Relaxed structures from a DFT study of N on O's site next to a vacancy of Ga in InGaZnO4 (P2/m)

They can include metastable forms and reference structures, such as a clean host or a free molecule. Learned potentials proposed many of the starting structures, and made any amorphous part.

A periodic cell (Ga23In24NO95Zn24, charge -3, net moment 1 μB), relaxed in HSE06:
167
Lattice="-9.4983 3.2922 -8.6329 -2.0037 -9.8765 8.6329 -7.7547 6.5843 8.6329" pbc="T T T"
O -11.46 4.97 -5.42
O -8.577 3.287 -5.295
In -10.517 0.025 -4.339
In -7.629 1.642 -4.295
In -10.518 3.267 -4.347
O -6.672 -0.005 -3.307
O -12.421 3.34 -3.275
O -9.563 -1.631 -3.186
O -9.505 1.645 -3.141
Zn -12.442 0.012 -1.316
Zn -6.688 0.009 -1.306
Ga -3.821 1.671 -1.274
Zn -12.435 3.303 -1.317
Zn -6.699 3.29 -1.32
Ga -9.554 4.927 -1.251
Zn -12.439 6.586 -1.326
Ga -15.291 8.231 -1.253
Ga -9.547 -1.646 -1.246
Ga -9.544 1.651 -1.231
O -4.751 0.08 -1.142
O -10.457 -3.29 -1.039
O -10.459 -0.001 -1.004
O -10.461 3.292 -1.024
O -7.706 -1.651 -0.931
O -13.466 1.659 -0.908
O -7.708 1.655 -0.898
O -13.446 4.947 -0.925
O -4.125 -1.657 0.763
O -9.513 -4.94 0.921
O -9.527 -1.661 0.94
O -0.862 0.303 0.899
O -9.548 1.659 0.946
O -3.78 1.67 0.944
O -15.266 4.929 0.915
O -9.54 4.94 0.937
O -15.285 8.228 0.93
O -6.796 -3.321 1.043
O -12.545 -3.227 1.041
O -12.526 3.299 1.048
O -12.523 6.585 1.049
O -12.542 0.022 1.055
O -6.812 0.011 1.058
O -6.803 3.3 1.066
Ga -7.691 -4.946 1.244
Ga -7.67 -1.66 1.23
Ga -13.466 -1.616 1.231
Ga -13.463 1.667 1.235
Zn -10.572 -6.597 1.348
Zn -10.568 -3.318 1.304
Zn -4.769 -3.312 1.334
Zn -10.546 -0.008 1.312
Zn -4.772 0 1.331
Ga -7.705 1.644 1.266
Ga -13.444 4.943 1.251
Zn -16.33 6.593 1.339
Zn -10.553 3.3 1.378
O -7.7 -4.945 3.196
O -7.684 -1.668 3.182
O -13.465 -1.638 3.182
O -7.7 1.639 3.203
O -13.473 1.66 3.172
O -13.467 4.941 3.183
O -7.715 4.938 3.236
O -13.459 8.217 3.189
O -10.605 -3.307 3.303
O -4.851 -3.314 3.323
O -10.591 -0.009 3.297
O -4.848 0.005 3.319
O -16.375 3.308 3.287
O -4.869 3.29 3.316
O -16.347 6.59 3.326
O -1.938 -1.648 3.371
O -10.595 3.299 3.35
O -10.596 6.568 3.357
In -6.755 -6.588 4.284
In -9.632 -4.95 4.324
In -3.875 -4.945 4.325
In -12.508 -3.299 4.317
In -6.739 -3.296 4.311
In -9.622 -1.661 4.287
In -15.391 -1.64 4.294
In -3.827 -1.648 4.282
In -12.512 -0.005 4.271
In -6.737 -0.01 4.301
In -15.395 1.658 4.295
In -3.88 1.65 4.324
In -12.514 3.298 4.342
In -15.393 4.946 4.305
In -9.626 1.639 4.366
In -6.763 3.285 4.365
In -12.512 6.576 4.352
In -9.645 4.932 4.481
O -8.638 -6.586 5.328
O -2.893 -6.571 5.329
O -14.409 -3.266 5.321
O -8.647 -3.304 5.309
O -8.632 -0.051 5.296
O -14.411 0.006 5.293
O -8.634 3.246 5.348
O -14.445 3.295 5.299
O -5.836 -8.193 5.404
O -11.563 -4.95 5.435
O -5.817 -4.946 5.445
O -2.925 -3.337 5.364
O -11.558 -1.656 5.417
O -5.786 -1.657 5.439
O -11.595 1.598 5.377
O -5.794 1.622 5.441
O -17.296 1.679 5.433
O -11.633 4.933 5.431
Zn -2.947 -6.56 7.32
Zn -8.706 -3.316 7.3
Zn -14.449 -0.007 7.279
Zn -8.703 -0.039 7.297
Ga -11.574 1.608 7.34
Zn -14.442 3.278 7.305
Ga -5.819 -4.93 7.382
Ga -11.56 -1.668 7.368
Ga -5.806 -1.639 7.374
Ga -17.301 1.637 7.396
Ga -5.797 1.656 7.398
N -9.733 4.932 7.432
O -18.159 -0.004 7.507
O -9.766 1.54 7.539
O -12.506 3.2 7.467
Zn -8.734 3.279 7.512
O -6.653 3.299 7.509
Ga -11.604 4.931 7.533
Zn -8.734 6.58 7.534
O -4.017 -8.136 7.595
O -6.738 -6.556 7.608
O -12.466 -3.309 7.566
O -6.726 -3.282 7.587
O -12.485 -0.043 7.576
O -6.716 -0.001 7.583
O -9.723 -4.95 7.681
O -3.986 -4.907 7.718
O -9.729 -1.691 7.674
O -15.446 -1.646 7.709
O -15.455 1.629 7.68
O -8.616 2.967 9.505
O -5.814 -4.918 9.582
O -11.555 -1.677 9.563
O -5.81 -1.636 9.561
O -11.527 1.61 9.554
O -8.811 -3.319 9.68
O -8.816 -0.076 9.661
O -14.536 -0.007 9.698
Ga -3.938 -8.195 9.894
Ga -9.718 -4.95 9.949
Ga -15.456 -1.651 9.878
Ga -9.723 -1.683 9.906
Zn -6.843 0.03 9.928
Ga -9.69 1.603 9.903
Zn -6.817 -6.587 9.958
Zn -12.562 -3.307 10.021
Zn -6.833 -3.275 9.96
Zn -12.552 -0.012 9.954
O -9.715 -1.655 11.839
O -9.714 1.624 11.842
O -6.883 -3.276 11.941
O -12.593 -0.009 11.945
In -8.773 -3.289 13.008
In -11.635 -1.655 13.01
In -8.762 0.007 12.951
O -10.643 -3.261 13.994
O -7.774 -4.935 14.053

A periodic cell (Ga23In24NO95Zn24, charge -3, net moment 1 μB), relaxed in DD-r2SCAN (24.7% exact exchange):
167
Lattice="-9.4467 3.2725 -8.5453 -1.9887 -9.8174 8.5453 -7.7065 6.545 8.5453" pbc="T T T"
O -11.398 4.946 -5.371
O -8.524 3.269 -5.246
In -10.458 0.025 -4.314
In -7.586 1.633 -4.25
In -10.458 3.25 -4.319
O -6.635 -0.004 -3.267
O -9.511 -1.618 -3.155
O -12.347 3.317 -3.247
O -9.458 1.636 -3.114
Zn -12.366 0.017 -1.302
Zn -6.65 0.01 -1.283
Zn -12.36 3.283 -1.302
Zn -6.66 3.271 -1.297
Zn -12.364 6.546 -1.304
Ga -9.495 -1.634 -1.232
Ga -9.494 1.642 -1.219
Ga -3.801 1.664 -1.249
Ga -9.502 4.897 -1.234
Ga -15.202 8.184 -1.233
O -4.725 0.082 -1.122
O -10.395 -3.268 -1.026
O -10.399 0.001 -0.991
O -10.401 3.272 -1.01
O -7.666 -1.639 -0.922
O -7.669 1.647 -0.893
O -13.387 1.65 -0.9
O -13.367 4.915 -0.917
O -4.101 -1.645 0.765
O -9.457 -4.908 0.913
O -9.471 -1.65 0.934
O -0.854 0.304 0.895
O -9.492 1.649 0.94
O -3.759 1.666 0.93
O -15.173 4.902 0.908
O -9.484 4.91 0.928
O -15.188 8.181 0.918
O -6.757 -3.298 1.028
O -12.472 -3.205 1.025
O -12.467 0.025 1.044
O -6.774 0.014 1.044
O -12.451 3.281 1.037
O -12.448 6.546 1.036
O -6.765 3.281 1.052
Ga -7.644 -4.915 1.225
Ga -13.384 -1.603 1.215
Ga -7.624 -1.648 1.214
Ga -7.661 1.636 1.249
Ga -13.38 1.659 1.22
Ga -13.36 4.913 1.235
Zn -10.506 -6.56 1.325
Zn -10.508 -3.298 1.284
Zn -4.745 -3.296 1.311
Zn -10.486 -0.008 1.293
Zn -4.749 0.008 1.308
Zn -16.228 6.559 1.316
Zn -10.493 3.28 1.359
O -7.638 -1.656 3.148
O -13.384 -1.627 3.148
O -13.39 1.652 3.141
O -7.654 -4.913 3.16
O -7.655 1.632 3.171
O -13.384 4.912 3.152
O -7.67 4.909 3.203
O -13.377 8.169 3.155
O -10.542 -3.285 3.267
O -4.825 -3.297 3.285
O -1.926 -1.636 3.316
O -10.527 -0.007 3.264
O -4.822 0.011 3.28
O -16.278 3.289 3.25
O -10.531 3.282 3.319
O -4.84 3.273 3.278
O -10.532 6.528 3.324
O -16.244 6.552 3.287
In -6.714 -6.546 4.241
In -15.299 -1.628 4.25
In -9.564 -1.65 4.245
In -3.803 -1.636 4.223
In -12.436 -0.004 4.231
In -9.574 -4.919 4.281
In -3.85 -4.914 4.28
In -12.434 -3.278 4.274
In -6.699 -3.275 4.269
In -6.697 -0.009 4.26
In -15.303 1.649 4.251
In -9.568 1.629 4.327
In -3.855 1.642 4.279
In -12.439 3.279 4.305
In -6.72 3.267 4.323
In -15.302 4.918 4.263
In -12.437 6.539 4.313
In -9.586 4.903 4.44
O -14.325 0.007 5.243
O -8.585 -6.545 5.279
O -2.873 -6.529 5.28
O -8.595 -3.283 5.261
O -2.903 -3.311 5.304
O -14.323 -3.245 5.27
O -8.579 -0.051 5.25
O -11.524 1.589 5.333
O -8.58 3.227 5.303
O -14.36 3.277 5.251
O -5.801 -8.142 5.356
O -11.495 -4.922 5.381
O -5.781 -4.915 5.393
O -11.488 -1.645 5.367
O -5.749 -1.645 5.385
O -5.757 1.613 5.39
O -17.193 1.671 5.381
O -11.564 4.906 5.386
Zn -8.649 -3.296 7.237
Zn -14.36 -0.005 7.214
Zn -8.645 -0.04 7.236
Zn -14.355 3.262 7.241
Zn -2.923 -6.516 7.256
Ga -5.783 -4.898 7.314
Ga -11.492 -1.659 7.302
Ga -5.767 -1.627 7.304
Ga -17.199 1.63 7.326
Ga -11.506 1.6 7.279
Ga -5.759 1.646 7.329
O -18.047 -0.002 7.434
O -12.431 3.183 7.398
Zn -8.672 3.26 7.434
O -6.607 3.28 7.438
N -9.673 4.904 7.366
O -3.989 -8.084 7.521
O -6.697 -6.513 7.536
O -12.39 -3.29 7.493
O -6.682 -3.26 7.514
O -12.41 -0.043 7.504
O -6.671 0.001 7.511
O -9.705 1.53 7.475
Ga -11.535 4.903 7.459
Zn -8.673 6.545 7.454
O -9.666 -4.92 7.606
O -3.96 -4.872 7.637
O -9.671 -1.681 7.6
O -15.351 -1.635 7.63
O -15.364 1.621 7.603
O -8.558 2.951 9.416
O -5.774 -4.885 9.485
O -11.483 -1.668 9.467
O -5.768 -1.623 9.467
O -11.46 1.599 9.453
O -8.755 -3.3 9.579
O -8.76 -0.075 9.559
O -14.448 -0.005 9.596
Ga -3.912 -8.143 9.783
Zn -6.778 -6.542 9.849
Ga -9.658 -4.919 9.841
Zn -6.79 -3.251 9.85
Ga -9.661 -1.673 9.798
Ga -15.356 -1.64 9.773
Zn -12.478 -0.014 9.846
Zn -6.8 0.034 9.82
Ga -9.631 1.594 9.787
Zn -12.486 -3.289 9.914
O -9.654 -1.646 11.717
O -9.657 1.611 11.714
O -6.838 -3.255 11.817
O -12.515 -0.01 11.821
In -8.707 0.008 12.818
In -8.716 -3.268 12.877
In -11.562 -1.643 12.882
O -7.722 -4.904 13.914
O -10.574 -3.239 13.86

A periodic cell (Ga23In24NO95Zn24, charge -3, net moment 1 μB), relaxed in r2SCAN:
167
Lattice="-9.5138 3.2959 -8.5977 -2.0024 -9.8877 8.5977 -7.7605 6.5918 8.5977" pbc="T T T"
O -11.477 4.979 -5.408
O -8.585 3.291 -5.284
In -10.533 0.027 -4.34
In -7.64 1.645 -4.274
In -10.533 3.271 -4.342
O -6.681 -0.004 -3.28
O -12.435 3.341 -3.259
O -9.578 -1.63 -3.172
O -9.525 1.648 -3.129
Zn -12.454 0.015 -1.307
Zn -6.695 0.009 -1.287
Ga -3.826 1.674 -1.252
Zn -12.449 3.308 -1.306
Zn -6.706 3.294 -1.301
Zn -12.453 6.594 -1.309
Ga -9.562 -1.647 -1.236
Ga -9.561 1.654 -1.221
Ga -9.57 4.932 -1.236
Ga -15.313 8.243 -1.238
O -4.759 0.08 -1.121
O -10.474 -3.293 -1.028
O -10.477 0 -0.991
O -10.48 3.296 -1.009
O -7.715 -1.652 -0.927
O -13.479 1.662 -0.904
O -7.718 1.657 -0.895
O -13.461 4.953 -0.919
O -4.107 -1.659 0.776
O -9.529 -4.946 0.917
O -9.539 -1.663 0.935
O -0.866 0.286 0.903
O -9.561 1.661 0.942
O -3.788 1.674 0.935
O -15.288 4.94 0.912
O -9.555 4.946 0.93
O -15.302 8.24 0.922
O -6.797 -3.321 1.029
O -12.552 -3.231 1.028
O -12.55 0.024 1.044
O -6.812 0.01 1.044
O -12.535 3.305 1.037
O -12.532 6.594 1.038
O -6.806 3.304 1.053
Ga -7.699 -4.949 1.228
Ga -7.677 -1.66 1.218
Ga -13.475 -1.617 1.218
Ga -13.473 1.669 1.223
Ga -13.457 4.949 1.237
Zn -10.584 -6.607 1.331
Zn -10.58 -3.321 1.29
Zn -4.775 -3.316 1.316
Zn -10.559 -0.009 1.296
Zn -4.777 0.002 1.312
Ga -7.711 1.646 1.251
Zn -16.348 6.607 1.322
Zn -10.567 3.304 1.362
O -7.709 -4.947 3.177
O -7.693 -1.667 3.165
O -13.477 -1.64 3.165
O -7.709 1.642 3.185
O -13.484 1.663 3.157
O -13.48 4.948 3.167
O -7.727 4.944 3.218
O -13.473 8.228 3.172
O -10.616 -3.309 3.282
O -4.858 -3.319 3.299
O -1.94 -1.647 3.324
O -10.601 -0.007 3.275
O -4.855 0.01 3.293
O -16.391 3.313 3.264
O -10.605 3.306 3.331
O -4.873 3.297 3.291
O -16.359 6.6 3.301
O -10.606 6.574 3.337
In -6.761 -6.593 4.269
In -9.641 -4.955 4.308
In -3.877 -4.949 4.305
In -12.521 -3.303 4.301
In -6.746 -3.299 4.297
In -9.632 -1.661 4.273
In -15.406 -1.64 4.276
In -3.829 -1.648 4.252
In -12.523 -0.004 4.258
In -6.743 -0.009 4.287
In -9.635 1.641 4.346
In -15.411 1.661 4.278
In -3.881 1.654 4.303
In -12.527 3.302 4.328
In -6.768 3.29 4.346
In -15.41 4.953 4.29
In -12.525 6.586 4.336
In -9.652 4.938 4.468
O -8.645 -6.591 5.319
O -2.894 -6.576 5.318
O -14.425 -3.268 5.309
O -8.656 -3.306 5.302
O -2.923 -3.335 5.343
O -14.425 0.008 5.282
O -8.641 -0.049 5.29
O -8.641 3.246 5.344
O -14.46 3.3 5.29
O -5.839 -8.201 5.393
O -11.575 -4.958 5.419
O -5.82 -4.951 5.43
O -11.568 -1.656 5.404
O -5.788 -1.657 5.421
O -11.601 1.601 5.37
O -5.797 1.626 5.426
O -17.315 1.682 5.416
O -11.648 4.941 5.422
Zn -2.944 -6.566 7.301
Zn -8.711 -3.319 7.285
Zn -14.462 -0.005 7.262
Zn -8.708 -0.036 7.283
Ga -11.587 1.612 7.329
Zn -14.455 3.284 7.289
Ga -5.824 -4.934 7.364
Ga -11.575 -1.67 7.352
Ga -5.809 -1.638 7.354
Ga -17.323 1.639 7.373
Ga -5.804 1.661 7.377
N -9.739 4.94 7.402
O -12.484 -3.312 7.545
O -18.186 -0.003 7.484
O -9.77 1.547 7.538
O -12.52 3.207 7.45
Zn -8.742 3.298 7.483
O -6.666 3.306 7.487
Ga -11.61 4.937 7.503
Zn -8.742 6.578 7.503
O -4.012 -8.147 7.578
O -6.747 -6.561 7.588
O -6.734 -3.283 7.566
O -12.502 -0.042 7.556
O -6.725 0.003 7.561
O -9.731 -4.955 7.659
O -3.984 -4.91 7.685
O -9.736 -1.691 7.651
O -15.459 -1.646 7.68
O -15.47 1.633 7.652
O -5.815 -4.922 9.54
O -11.567 -1.678 9.522
O -5.811 -1.635 9.521
O -11.545 1.613 9.511
O -8.627 2.995 9.476
O -8.81 -3.322 9.632
O -8.814 -0.072 9.612
O -14.546 -0.004 9.65
Ga -3.935 -8.206 9.835
Ga -15.466 -1.651 9.829
Ga -9.696 1.611 9.836
Zn -6.823 -6.591 9.906
Ga -9.724 -4.955 9.893
Zn -6.835 -3.276 9.906
Ga -9.726 -1.682 9.851
Zn -12.566 -0.012 9.903
Zn -6.845 0.033 9.878
Zn -12.574 -3.311 9.971
O -9.722 -1.656 11.783
O -9.724 1.625 11.779
O -6.885 -3.279 11.882
O -12.603 -0.01 11.886
In -8.768 0.009 12.893
In -8.777 -3.291 12.952
In -11.642 -1.655 12.956
O -7.777 -4.939 14.002
O -10.648 -3.26 13.953
